Relaxed structures from a DFT study of CO2 adsorbed on Ru(0001) precovered with 9.8 CO per nm²

They can include metastable forms and reference structures, such as a clean host or a free molecule. Learned potentials proposed many of the starting structures, and made any amorphous part.

A slab (C11O12Ru64), relaxed in rev-vdW-DF2 with the first 32 atoms held:
87
Lattice="10.8425 0 0 -5.4212 9.3898 0 0 0 25" pbc="T T F"
Ru 0 1.565 6
Ru 2.711 1.565 6
Ru 5.421 1.565 6
Ru 8.132 1.565 6
Ru -1.355 3.912 6
Ru 1.355 3.912 6
Ru 4.066 3.912 6
Ru 6.777 3.912 6
Ru -2.711 6.26 6
Ru 0 6.26 6
Ru 2.711 6.26 6
Ru 5.421 6.26 6
Ru -4.066 8.607 6
Ru -1.355 8.607 6
Ru 1.355 8.607 6
Ru 4.066 8.607 6
Ru 1.355 0.783 8.138
Ru 4.066 0.783 8.138
Ru 6.777 0.783 8.138
Ru 9.487 0.783 8.138
Ru 0 3.13 8.138
Ru 2.711 3.13 8.138
Ru 5.421 3.13 8.138
Ru 8.132 3.13 8.138
Ru -1.355 5.477 8.138
Ru 1.355 5.477 8.138
Ru 4.066 5.477 8.138
Ru 6.777 5.477 8.138
Ru -2.711 7.825 8.138
Ru 0 7.825 8.138
Ru 2.711 7.825 8.138
Ru 5.421 7.825 8.138
Ru 0.018 1.563 10.242
Ru 2.699 1.564 10.242
Ru -1.36 3.901 10.237
Ru 4.081 3.904 10.235
Ru -2.697 6.265 10.242
Ru 5.416 6.27 10.242
Ru -1.353 8.593 10.243
Ru 1.363 8.617 10.237
Ru 4.077 8.593 10.242
Ru 5.443 1.568 10.262
Ru 8.123 1.57 10.265
Ru 1.362 3.904 10.264
Ru 6.785 3.893 10.262
Ru -0.002 6.261 10.268
Ru 2.722 6.258 10.264
Ru -4.059 8.603 10.261
Ru 1.357 5.476 12.309
Ru 1.357 0.8 12.399
Ru 4.086 0.792 12.361
Ru 6.779 0.818 12.358
Ru 9.476 0.789 12.365
Ru 0.025 3.113 12.422
Ru 2.694 3.112 12.424
Ru 5.45 3.113 12.357
Ru 8.103 3.11 12.358
Ru -1.355 5.503 12.421
Ru 4.073 5.501 12.424
Ru 6.778 5.455 12.361
Ru -2.688 7.812 12.405
Ru -0.022 7.812 12.422
Ru 2.738 7.812 12.422
Ru 5.407 7.815 12.398
C -4.039 8.593 13.846
C -1.204 3.986 13.855
C 3.935 3.988 13.857
C -1.252 6.984 13.948
C 1.366 8.44 13.856
C 1.355 2.516 13.951
C 3.917 6.957 13.953
C 4.13 0.822 14.278
C 9.433 0.814 14.282
C 6.775 5.402 14.278
O 1.348 5.486 14.754
O -1.397 3.887 15.021
O 4.11 3.886 15.026
O -4.071 8.61 15.03
O 1.356 8.661 15.021
O 1.359 2.446 15.129
O -1.289 7.004 15.127
O 3.982 6.99 15.13
O 4.14 0.829 15.426
O 9.422 0.821 15.43
O 6.774 5.39 15.426
C 1.388 5.416 15.929
O 1.425 5.353 17.085

A slab (C11O12Ru64), relaxed in rev-vdW-DF2 with the first 32 atoms held:
87
Lattice="10.8425 0 0 -5.4212 9.3898 0 0 0 25" pbc="T T F"
Ru 0 1.565 6
Ru 2.711 1.565 6
Ru 5.421 1.565 6
Ru 8.132 1.565 6
Ru -1.355 3.912 6
Ru 1.355 3.912 6
Ru 4.066 3.912 6
Ru 6.777 3.912 6
Ru -2.711 6.26 6
Ru 0 6.26 6
Ru 2.711 6.26 6
Ru 5.421 6.26 6
Ru -4.066 8.607 6
Ru -1.355 8.607 6
Ru 1.355 8.607 6
Ru 4.066 8.607 6
Ru 1.355 0.783 8.138
Ru 4.066 0.783 8.138
Ru 6.777 0.783 8.138
Ru 9.487 0.783 8.138
Ru 0 3.13 8.138
Ru 2.711 3.13 8.138
Ru 5.421 3.13 8.138
Ru 8.132 3.13 8.138
Ru -1.355 5.477 8.138
Ru 1.355 5.477 8.138
Ru 4.066 5.477 8.138
Ru 6.777 5.477 8.138
Ru -2.711 7.825 8.138
Ru 0 7.825 8.138
Ru 2.711 7.825 8.138
Ru 5.421 7.825 8.138
Ru 0.018 1.571 10.243
Ru 2.696 1.567 10.242
Ru -1.351 3.905 10.239
Ru 4.087 3.9 10.245
Ru -2.703 6.258 10.235
Ru 5.413 6.272 10.242
Ru -1.35 8.602 10.235
Ru 1.364 8.607 10.239
Ru 4.069 8.588 10.244
Ru 5.44 1.577 10.262
Ru 8.131 1.565 10.262
Ru 1.355 3.915 10.264
Ru 6.775 3.89 10.261
Ru -0.001 6.26 10.28
Ru 2.708 6.26 10.264
Ru -4.069 8.609 10.274
Ru 1.362 5.474 12.325
Ru 1.346 0.789 12.364
Ru 4.058 0.798 12.358
Ru 6.777 0.804 12.43
Ru 9.514 0.767 12.379
Ru 0.01 3.114 12.351
Ru 2.681 3.122 12.418
Ru 5.431 3.124 12.357
Ru 8.113 3.119 12.43
Ru -1.364 5.505 12.42
Ru 4.057 5.506 12.418
Ru 6.759 5.476 12.358
Ru -2.696 7.816 12.396
Ru -0.028 7.818 12.42
Ru 2.73 7.824 12.351
Ru 5.41 7.829 12.364
C -1.331 3.948 13.831
C -3.993 8.567 13.816
C 1.336 8.568 13.831
C 6.898 2.278 13.932
C -1.245 6.98 13.937
C 4.155 0.728 14.272
C 9.565 0.738 14.294
C 2.331 2.988 14.277
C 6.87 5.429 14.272
C 3.999 5.864 14.28
O 1.202 5.565 14.799
O -1.182 3.843 15.007
O 1.502 8.492 15.007
O -4.101 8.627 14.997
O 6.734 2.372 15.097
O -1.312 7.018 15.117
O 4.215 0.668 15.418
O 9.577 0.732 15.443
O 2.139 2.899 15.414
O 6.953 5.407 15.418
O 3.98 6.068 15.418
C 0.993 5.681 15.951
O 0.812 5.78 17.091

A slab (C11O12Ru64), relaxed in rev-vdW-DF2 with the first 32 atoms held:
87
Lattice="10.8425 0 0 -5.4212 9.3898 0 0 0 25" pbc="T T F"
Ru 0 1.565 6
Ru 2.711 1.565 6
Ru 5.421 1.565 6
Ru 8.132 1.565 6
Ru -1.355 3.912 6
Ru 1.355 3.912 6
Ru 4.066 3.912 6
Ru 6.777 3.912 6
Ru -2.711 6.26 6
Ru 0 6.26 6
Ru 2.711 6.26 6
Ru 5.421 6.26 6
Ru -4.066 8.607 6
Ru -1.355 8.607 6
Ru 1.355 8.607 6
Ru 4.066 8.607 6
Ru 1.355 0.783 8.138
Ru 4.066 0.783 8.138
Ru 6.777 0.783 8.138
Ru 9.487 0.783 8.138
Ru 0 3.13 8.138
Ru 2.711 3.13 8.138
Ru 5.421 3.13 8.138
Ru 8.132 3.13 8.138
Ru -1.355 5.477 8.138
Ru 1.355 5.477 8.138
Ru 4.066 5.477 8.138
Ru 6.777 5.477 8.138
Ru -2.711 7.825 8.138
Ru 0 7.825 8.138
Ru 2.711 7.825 8.138
Ru 5.421 7.825 8.138
Ru 8.141 1.546 10.232
Ru 5.424 1.565 10.24
Ru -1.334 3.914 10.232
Ru 1.348 3.916 10.241
Ru 6.765 3.919 10.247
Ru -2.709 6.258 10.239
Ru 2.724 6.252 10.231
Ru 4.06 8.611 10.241
Ru 2.718 1.546 10.251
Ru 0.006 1.561 10.258
Ru 4.083 3.916 10.259
Ru 5.427 6.244 10.259
Ru 0.008 6.254 10.273
Ru -4.046 8.61 10.251
Ru -1.351 8.605 10.285
Ru 1.364 8.603 10.273
Ru 8.139 3.126 12.329
Ru -0.019 7.836 12.333
Ru 1.386 0.765 12.36
Ru 4.031 0.76 12.353
Ru 6.803 0.769 12.428
Ru 9.481 0.773 12.401
Ru 0.005 3.14 12.401
Ru 2.709 3.105 12.363
Ru 5.428 3.146 12.426
Ru -1.33 5.461 12.429
Ru 1.34 5.457 12.409
Ru 4.091 5.463 12.425
Ru 6.765 5.463 12.426
Ru 2.721 7.849 12.41
Ru 5.442 7.839 12.364
Ru -2.708 7.867 12.353
C 5.5 1.537 13.839
C -0.05 1.595 13.829
C -2.649 6.204 13.84
C 2.676 6.28 13.863
C 5.383 4.722 13.952
C -0.021 4.887 13.95
C 2.533 9.31 13.95
C 2.697 3.082 14.281
C 8.134 3.128 14.255
C 5.452 7.86 14.282
O -0.065 7.861 14.707
O 0.072 1.523 15.007
O 5.276 1.451 15.002
O 2.669 6.282 15.049
O -2.686 6.443 15.002
O 5.415 4.7 15.129
O 0.002 4.808 15.127
O 2.612 9.331 15.128
O 2.691 3.085 15.429
O 8.131 3.131 15.402
O 5.442 7.864 15.429
C 0.122 7.762 15.866
O 0.282 7.678 17.009

A slab (C11O12Ru64), relaxed in rev-vdW-DF2 with the first 32 atoms held:
87
Lattice="10.8425 0 0 -5.4212 9.3898 0 0 0 25" pbc="T T F"
Ru 0 1.565 6
Ru 2.711 1.565 6
Ru 5.421 1.565 6
Ru 8.132 1.565 6
Ru -1.355 3.912 6
Ru 1.355 3.912 6
Ru 4.066 3.912 6
Ru 6.777 3.912 6
Ru -2.711 6.26 6
Ru 0 6.26 6
Ru 2.711 6.26 6
Ru 5.421 6.26 6
Ru -4.066 8.607 6
Ru -1.355 8.607 6
Ru 1.355 8.607 6
Ru 4.066 8.607 6
Ru 1.355 0.783 8.138
Ru 4.066 0.783 8.138
Ru 6.777 0.783 8.138
Ru 9.487 0.783 8.138
Ru 0 3.13 8.138
Ru 2.711 3.13 8.138
Ru 5.421 3.13 8.138
Ru 8.132 3.13 8.138
Ru -1.355 5.477 8.138
Ru 1.355 5.477 8.138
Ru 4.066 5.477 8.138
Ru 6.777 5.477 8.138
Ru -2.711 7.825 8.138
Ru 0 7.825 8.138
Ru 2.711 7.825 8.138
Ru 5.421 7.825 8.138
Ru 0.016 1.556 10.246
Ru 2.71 1.552 10.247
Ru 5.43 1.579 10.236
Ru 8.146 1.554 10.247
Ru -1.338 3.905 10.247
Ru 1.357 3.923 10.245
Ru 4.096 3.9 10.25
Ru -2.718 6.245 10.236
Ru 5.447 6.24 10.25
Ru 2.712 6.259 10.231
Ru -4.055 8.614 10.247
Ru 4.058 8.6 10.245
Ru 6.765 3.919 10.267
Ru 0.012 6.241 10.282
Ru -1.341 8.599 10.268
Ru 1.378 8.606 10.281
Ru 0.047 7.799 12.331
Ru 1.373 0.772 12.394
Ru 4.051 0.765 12.421
Ru 6.81 0.769 12.425
Ru 9.477 0.758 12.41
Ru 2.727 3.124 12.367
Ru 5.433 3.142 12.365
Ru 8.113 3.141 12.372
Ru 0.016 3.151 12.409
Ru -1.327 5.455 12.426
Ru 1.357 5.473 12.35
Ru 4.081 5.469 12.406
Ru 6.772 5.46 12.364
Ru -2.703 7.846 12.422
Ru 2.715 7.825 12.35
Ru 5.435 7.814 12.367
C 8.056 0.04 13.908
C 5.434 1.392 13.857
C -0.068 1.603 13.856
C -0.073 4.745 13.91
C -2.553 6.336 13.859
C -2.475 9.253 13.953
C 2.674 2.975 14.275
C 8.037 3.185 14.289
C 3.949 5.545 14.3
C 5.537 7.934 14.275
O 0.108 7.757 14.738
O -0.027 1.581 15.04
O 5.43 1.596 15.027
O -2.738 6.235 15.027
O 0.118 4.791 15.076
O 2.684 9.238 15.075
O -2.532 9.287 15.132
O 2.636 2.879 15.419
O 8.015 3.196 15.437
O 3.863 5.594 15.45
O 5.599 8.015 15.419
C -0.001 7.91 15.901
O -0.092 8.045 17.048

A slab (C11O12Ru64), relaxed in rev-vdW-DF2 with the first 32 atoms held:
87
Lattice="10.8425 0 0 -5.4212 9.3898 0 0 0 25" pbc="T T F"
Ru 0 1.565 6
Ru 2.711 1.565 6
Ru 5.421 1.565 6
Ru 8.132 1.565 6
Ru -1.355 3.912 6
Ru 1.355 3.912 6
Ru 4.066 3.912 6
Ru 6.777 3.912 6
Ru -2.711 6.26 6
Ru 0 6.26 6
Ru 2.711 6.26 6
Ru 5.421 6.26 6
Ru -4.066 8.607 6
Ru -1.355 8.607 6
Ru 1.355 8.607 6
Ru 4.066 8.607 6
Ru 1.355 0.783 8.138
Ru 4.066 0.783 8.138
Ru 6.777 0.783 8.138
Ru 9.487 0.783 8.138
Ru 0 3.13 8.138
Ru 2.711 3.13 8.138
Ru 5.421 3.13 8.138
Ru 8.132 3.13 8.138
Ru -1.355 5.477 8.138
Ru 1.355 5.477 8.138
Ru 4.066 5.477 8.138
Ru 6.777 5.477 8.138
Ru -2.711 7.825 8.138
Ru 0 7.825 8.138
Ru 2.711 7.825 8.138
Ru 5.421 7.825 8.138
Ru 0.018 1.564 10.243
Ru 2.699 1.565 10.242
Ru -1.364 3.898 10.24
Ru 4.085 3.901 10.239
Ru -2.697 6.266 10.243
Ru 5.416 6.27 10.242
Ru -1.353 8.592 10.243
Ru 1.363 8.622 10.241
Ru 4.076 8.592 10.243
Ru 5.442 1.568 10.264
Ru 8.123 1.57 10.266
Ru 1.362 3.901 10.253
Ru 6.784 3.893 10.264
Ru -0.004 6.262 10.256
Ru 2.724 6.26 10.253
Ru -4.059 8.604 10.276
Ru 1.358 5.476 12.27
Ru 1.357 0.797 12.393
Ru 4.082 0.791 12.363
Ru 6.779 0.812 12.352
Ru 9.478 0.788 12.368
Ru 0.031 3.124 12.437
Ru 2.687 3.124 12.44
Ru 5.447 3.115 12.352
Ru 8.108 3.113 12.352
Ru -1.344 5.504 12.436
Ru 4.06 5.501 12.44
Ru 6.777 5.459 12.363
Ru -2.69 7.813 12.399
Ru -0.017 7.802 12.436
Ru 2.731 7.801 12.437
Ru 5.409 7.816 12.393
C -4.046 8.595 13.834
C -1.184 4.004 13.88
C 3.92 3.997 13.879
C 1.361 8.413 13.88
C 1.359 2.595 13.982
C -1.19 6.947 13.972
C 3.853 6.915 13.982
C 4.097 0.802 14.277
C 9.462 0.797 14.283
C 6.775 5.441 14.277
O -1.393 3.891 15.039
O 4.12 3.881 15.04
O -4.072 8.611 15.018
O 1.355 8.65 15.039
O -1.267 6.991 15.146
O 1.359 2.486 15.153
O 3.948 6.969 15.153
O 6.789 2.339 15.318
O 4.089 0.798 15.425
O 9.471 0.792 15.431
O 6.774 5.45 15.425
C 6.7 2.392 16.488
O 6.613 2.444 17.646
